Relaxed crystal structures

ThHg (Pm-3m), relaxed in r2SCAN+rVV10:
{"group": "Pm-3m", "cell": {"a": 3.801}, "sites": [["Th", "1a", 0, 0, 0], ["Hg", "1b", 0.5, 0.5, 0.5]]}

Pt2HgTe (P-6m2), relaxed in r2SCAN+rVV10:
{"group": "P-6m2", "cell": {"a": 4.145, "c": 5.512}, "sites": [["Pt", "2g", 0, 0, 0.247], ["Te", "1c", "1/3", "2/3", 0], ["Hg", "1f", "2/3", "1/3", 0.5]]}

HgNbTe2 (P-6m2), relaxed in r2SCAN+rVV10:
{"group": "P-6m2", "cell": {"a": 3.678, "c": 9.744}, "sites": [["Nb", "1a", 0, 0, 0], ["Te", "2h", "1/3", "2/3", 0.1885], ["Hg", "1b", 0, 0, 0.5]]}

Rh2HgTe (P-6m2), relaxed in r2SCAN+rVV10:
{"group": "P-6m2", "cell": {"a": 3.863, "c": 5.937}, "sites": [["Rh", "2g", 0, 0, 0.2306], ["Te", "1c", "1/3", "2/3", 0], ["Hg", "1f", "2/3", "1/3", 0.5]]}

HgZrTe (P4/nmm), relaxed in r2SCAN+rVV10:
{"group": "P4/nmm", "origin": 2, "cell": {"a": 4.022, "c": 8.723}, "sites": [["Hg", "2a", 0.75, 0.25, 0], ["Zr", "2c", 0.25, 0.25, 0.2705], ["Te", "2c", 0.25, 0.25, 0.6245]]}

Pd2HgTe (P-6m2), relaxed in r2SCAN+rVV10:
{"group": "P-6m2", "cell": {"a": 4.011, "c": 5.869}, "sites": [["Pd", "2g", 0, 0, 0.2401], ["Te", "1c", "1/3", "2/3", 0], ["Hg", "1f", "2/3", "1/3", 0.5]]}

Ir2HgTe (P-6m2), relaxed in r2SCAN+rVV10:
{"group": "P-6m2", "cell": {"a": 3.957, "c": 5.693}, "sites": [["Ir", "2g", 0, 0, 0.2424], ["Te", "1c", "1/3", "2/3", 0], ["Hg", "1f", "2/3", "1/3", 0.5]]}
